Relaxed structures: Cmcm BaCu4S3(010) on P4/nmm LaOCl(001)

2 cells of BaCu4S3(010) on 5 of LaOCl(001), with [100] along [100]; the film is strained by +4.4% and +1.6% in the plane and −4.4% along its normal. The learned potential PET-MAD placed the film on the substrate, for up to three pairs of terminations. DFT then relaxed up to 6 Å on each side of the interface, with the rest of the substrate held and the rest of the film rigid, and the same atoms of each slab alone.

The interface (16 Ba, 30 Cl, 64 Cu, 30 La, 30 O and 48 S atoms), relaxed in r2SCAN+rVV10:
218
Lattice="4.0991 0 0 0 20.4956 0 0 0 60.48" pbc="T T F"
Cl 2.048 0.003 6.66
Cl 2.048 4.102 6.66
Cl 2.048 8.201 6.66
Cl 2.048 12.3 6.66
Cl 2.048 16.399 6.66
La 0.003 2.049 8.073
La 0.003 6.148 8.073
La 0.003 10.247 8.073
La 0.003 14.347 8.073
La 0.003 18.446 8.073
O 0.005 0.001 9.288
O 2.054 2.05 9.284
O 0.005 4.1 9.288
O 2.054 6.149 9.284
O 0.005 8.199 9.288
O 2.054 10.248 9.284
O 0.005 12.298 9.288
O 2.054 14.347 9.284
O 0.005 16.397 9.288
O 2.054 18.446 9.284
La 2.052 0.002 10.495
La 2.052 4.101 10.495
La 2.052 8.2 10.495
La 2.052 12.299 10.495
La 2.052 16.398 10.495
Cl 0 2.05 11.848
Cl 0 6.149 11.848
Cl 0 10.248 11.848
Cl 0 14.347 11.848
Cl 0 18.446 11.848
Cl 2.05 0 13.65
Cl 2.05 4.099 13.65
Cl 2.05 8.198 13.65
Cl 2.05 12.297 13.65
Cl 2.05 16.396 13.65
La 0 2.05 14.981
La 0 6.149 14.981
La 0 10.248 14.981
La 0 14.347 14.981
La 0 18.446 14.981
O 0 0 16.194
O 2.05 2.05 16.194
O 0 4.099 16.194
O 2.05 6.149 16.194
O 0 8.198 16.194
O 2.05 10.248 16.194
O 0 12.297 16.194
O 2.05 14.347 16.194
O 0 16.396 16.194
O 2.05 18.446 16.194
La 2.05 0 17.406
La 2.05 4.099 17.406
La 2.05 8.198 17.406
La 2.05 12.297 17.406
La 2.05 16.396 17.406
Cl 0 2.05 18.737
Cl 0 6.149 18.737
Cl 0 10.248 18.737
Cl 0 14.347 18.737
Cl 0 18.446 18.737
Cl 2.05 0 20.539
Cl 2.05 4.099 20.539
Cl 2.05 8.198 20.539
Cl 2.05 12.297 20.539
Cl 2.05 16.396 20.539
La 4.098 2.035 21.878
La 4.099 6.148 21.901
La 4.099 10.258 21.881
La 4.099 14.326 21.856
La 4.099 18.463 21.852
O 4.099 16.396 23.014
O 2.049 2.028 23.087
O 4.099 4.076 23.094
O 2.049 6.147 23.111
O 4.099 8.218 23.1
O 2.049 10.264 23.092
O 4.099 12.301 23.118
O 2.049 14.325 23.074
O 2.049 18.465 23.071
O 4.099 20.486 23.115
La 2.049 16.398 24.219
La 2.049 4.05 24.306
La 2.049 8.242 24.313
La 2.049 12.296 24.333
La 2.049 20.491 24.329
Cl 0 6.143 25.566
Cl 4.097 2.024 25.691
Cl 4.098 10.266 25.699
Cl 4.098 14.475 25.661
Cl 4.098 18.3 25.674
Ba 4.093 16.299 28.416
Ba 4.073 6.048 28.594
S 2.036 3.792 28.822
S 2.037 8.306 28.834
S 2.058 14.041 28.831
S 2.055 18.544 28.857
Cu 4.09 2.891 29.391
Cu 4.091 9.214 29.376
Cu 0.015 13.174 29.419
Cu 0.012 19.425 29.407
S 0 0.918 30.449
S 0.003 11.179 30.451
Cu 2.062 2.133 30.849
Cu 2.062 9.911 30.829
Cu 2.08 12.421 30.841
Cu 2.074 20.116 30.825
Cu 1.939 14.971 30.932
Cu 1.98 17.553 30.948
Cu 1.957 4.701 30.966
Cu 1.971 7.35 30.977
S 4.096 16.299 31.634
S 0.004 6.053 31.703
Cu 4.02 3.71 32.19
Cu 4.025 8.4 32.182
Cu 4.018 13.989 32.209
Cu 4.028 18.614 32.203
S 1.983 2.995 32.941
S 1.984 9.112 32.941
S 1.983 13.243 32.941
S 1.984 19.36 32.941
Ba 4.033 0.929 34.274
Ba 4.033 11.177 34.274
Ba 1.982 6.054 34.38
Ba 1.982 16.302 34.38
S 4.032 3.986 35.71
S 4.033 8.121 35.714
S 4.032 14.234 35.71
S 4.033 18.369 35.714
Cu 1.983 3.207 36.412
Cu 1.984 8.898 36.415
Cu 1.983 13.455 36.412
Cu 1.984 19.146 36.415
S 1.982 0.929 36.906
S 1.982 11.177 36.906
Cu 4.037 2.169 37.665
Cu 4.029 9.936 37.663
Cu 4.037 12.417 37.665
Cu 4.029 20.183 37.663
Cu 4.029 4.811 37.808
Cu 4.037 7.291 37.805
Cu 4.029 15.059 37.808
Cu 4.037 17.538 37.805
S 1.983 6.053 38.565
S 1.983 16.3 38.565
Cu 1.983 3.77 39.056
Cu 1.983 8.333 39.058
Cu 1.983 14.018 39.056
Cu 1.983 18.581 39.058
S 4.032 2.995 39.759
S 4.033 9.112 39.759
S 4.032 13.243 39.759
S 4.033 19.36 39.759
Ba 1.983 0.929 41.093
Ba 1.983 11.177 41.093
Ba 4.032 6.054 41.198
Ba 4.032 16.302 41.198
S 1.983 3.986 42.528
S 1.983 8.121 42.532
S 1.983 14.234 42.528
S 1.983 18.369 42.532
Cu 4.032 3.207 43.23
Cu 4.033 8.898 43.233
Cu 4.032 13.455 43.23
Cu 4.033 19.146 43.233
S 4.032 0.929 43.724
S 4.032 11.177 43.724
Cu 1.988 2.169 44.484
Cu 1.979 9.936 44.481
Cu 1.988 12.417 44.484
Cu 1.979 20.183 44.481
Cu 1.98 4.811 44.627
Cu 1.987 7.291 44.623
Cu 1.98 15.059 44.627
Cu 1.987 17.538 44.623
S 4.032 6.053 45.383
S 4.032 16.3 45.383
Cu 4.033 3.77 45.874
Cu 4.033 8.333 45.877
Cu 4.033 14.018 45.874
Cu 4.033 18.581 45.877
S 1.983 2.995 46.577
S 1.984 9.112 46.578
S 1.983 13.243 46.577
S 1.984 19.36 46.578
Ba 4.033 0.929 47.911
Ba 4.033 11.177 47.911
Ba 1.982 6.054 48.017
Ba 1.982 16.302 48.017
S 4.032 3.986 49.346
S 4.032 14.234 49.346
S 4.033 8.121 49.35
S 4.033 18.369 49.35
Cu 1.983 3.235 50.077
Cu 1.984 8.866 50.086
Cu 1.983 13.483 50.077
Cu 1.984 19.114 50.086
S 1.975 0.928 50.636
S 1.975 11.176 50.636
Cu 4.039 2.232 51.327
Cu 4.036 9.878 51.326
Cu 4.039 12.48 51.327
Cu 4.036 20.126 51.326
Cu 4.014 4.802 51.46
Cu 4.016 7.306 51.465
Cu 4.014 15.05 51.46
Cu 4.016 17.554 51.465
S 1.969 6.053 51.762
S 1.969 16.301 51.762
Cu 1.97 4.035 52.791
Cu 1.966 8.07 52.795
Cu 1.97 14.282 52.791
Cu 1.966 18.318 52.795
S 4.023 3.167 53.424
S 4.02 8.945 53.427
S 4.023 13.415 53.424
S 4.02 19.193 53.427
Ba 1.973 0.932 53.812
Ba 1.973 11.18 53.812

The strained slab of Cmcm BaCu4S3(010) alone (16 Ba, 64 Cu and 48 S atoms), relaxed in r2SCAN+rVV10:
128
Lattice="4.0991 0 0 0 20.4956 0 0 0 38.4" pbc="T T F"
Ba 3.991 6.052 6.505
Ba 4.004 16.3 6.505
S 1.931 3.818 6.9
S 1.934 8.285 6.901
S 1.952 14.068 6.902
S 1.946 18.534 6.899
Cu 3.975 2.934 7.506
Cu 3.978 9.17 7.503
Cu 3.999 13.182 7.504
Cu 3.99 19.418 7.503
S 3.984 0.927 8.52
S 3.99 11.175 8.517
Cu 1.915 2.181 8.892
Cu 1.921 9.922 8.892
Cu 1.939 12.432 8.89
Cu 1.926 20.17 8.892
Cu 2.008 4.75 9.009
Cu 1.998 7.349 9.01
Cu 1.966 15.008 9.013
Cu 1.998 17.601 9.009
S 3.992 6.053 9.673
S 4.014 16.299 9.672
Cu 4.03 13.971 10.249
Cu 4.042 3.73 10.255
Cu 4.04 8.374 10.253
Cu 4.038 18.618 10.257
S 1.983 2.993 10.993
S 1.984 9.109 10.993
S 1.983 13.241 10.993
S 1.984 19.357 10.993
Ba 4.033 0.927 12.326
Ba 4.033 11.175 12.326
Ba 1.983 6.052 12.432
Ba 1.983 16.3 12.432
S 4.033 3.984 13.762
S 4.033 8.118 13.766
S 4.033 14.232 13.762
S 4.033 18.366 13.766
Cu 1.983 3.204 14.464
Cu 1.984 8.895 14.467
Cu 1.983 13.452 14.464
Cu 1.984 19.143 14.467
S 1.982 0.926 14.958
S 1.982 11.174 14.958
Cu 4.038 2.166 15.717
Cu 4.029 9.933 15.715
Cu 4.038 12.414 15.717
Cu 4.029 20.181 15.715
Cu 4.03 4.809 15.86
Cu 4.037 7.288 15.857
Cu 4.03 15.056 15.86
Cu 4.037 17.536 15.857
S 1.983 6.05 16.617
S 1.983 16.298 16.617
Cu 1.984 3.768 17.108
Cu 1.984 8.331 17.11
Cu 1.984 14.016 17.108
Cu 1.984 18.578 17.11
S 4.033 2.993 17.811
S 4.034 9.109 17.811
S 4.033 13.241 17.811
S 4.034 19.357 17.811
Ba 1.984 0.927 19.145
Ba 1.984 11.175 19.145
Ba 4.032 6.052 19.25
Ba 4.032 16.3 19.25
S 1.983 3.984 20.58
S 1.984 8.118 20.584
S 1.983 14.232 20.58
S 1.984 18.366 20.584
Cu 4.033 3.204 21.282
Cu 4.034 8.895 21.286
Cu 4.033 13.452 21.282
Cu 4.034 19.143 21.286
S 4.032 0.926 21.776
S 4.032 11.174 21.776
Cu 1.988 2.166 22.536
Cu 1.98 9.933 22.533
Cu 1.988 12.414 22.536
Cu 1.98 20.181 22.533
Cu 1.98 4.809 22.679
Cu 1.988 7.288 22.675
Cu 1.98 15.056 22.679
Cu 1.988 17.536 22.675
S 4.033 6.05 23.435
S 4.033 16.298 23.435
Cu 4.033 3.768 23.926
Cu 4.033 8.331 23.929
Cu 4.033 14.016 23.926
Cu 4.033 18.578 23.929
S 1.983 2.993 24.63
S 1.984 9.109 24.63
S 1.983 13.241 24.63
S 1.984 19.357 24.63
Ba 4.033 0.927 25.963
Ba 4.033 11.175 25.963
Ba 1.983 6.052 26.069
Ba 1.983 16.3 26.069
S 4.033 3.984 27.399
S 4.033 8.118 27.402
S 4.033 14.232 27.399
S 4.033 18.366 27.402
Cu 1.984 3.233 28.129
Cu 1.984 8.863 28.138
Cu 1.984 13.48 28.129
Cu 1.984 19.111 28.138
S 1.975 0.926 28.688
S 1.975 11.174 28.688
Cu 4.039 2.23 29.379
Cu 4.037 9.875 29.378
Cu 4.039 12.477 29.379
Cu 4.037 20.123 29.378
Cu 4.014 4.8 29.512
Cu 4.016 7.304 29.517
Cu 4.014 15.048 29.512
Cu 4.016 17.551 29.517
S 1.969 6.051 29.814
S 1.969 16.299 29.814
Cu 1.97 4.032 30.843
Cu 1.966 8.067 30.847
Cu 1.97 14.28 30.843
Cu 1.966 18.315 30.847
S 4.023 3.164 31.476
S 4.021 8.943 31.48
S 4.023 13.412 31.476
S 4.021 19.191 31.48
Ba 1.974 0.929 31.864
Ba 1.974 11.177 31.864
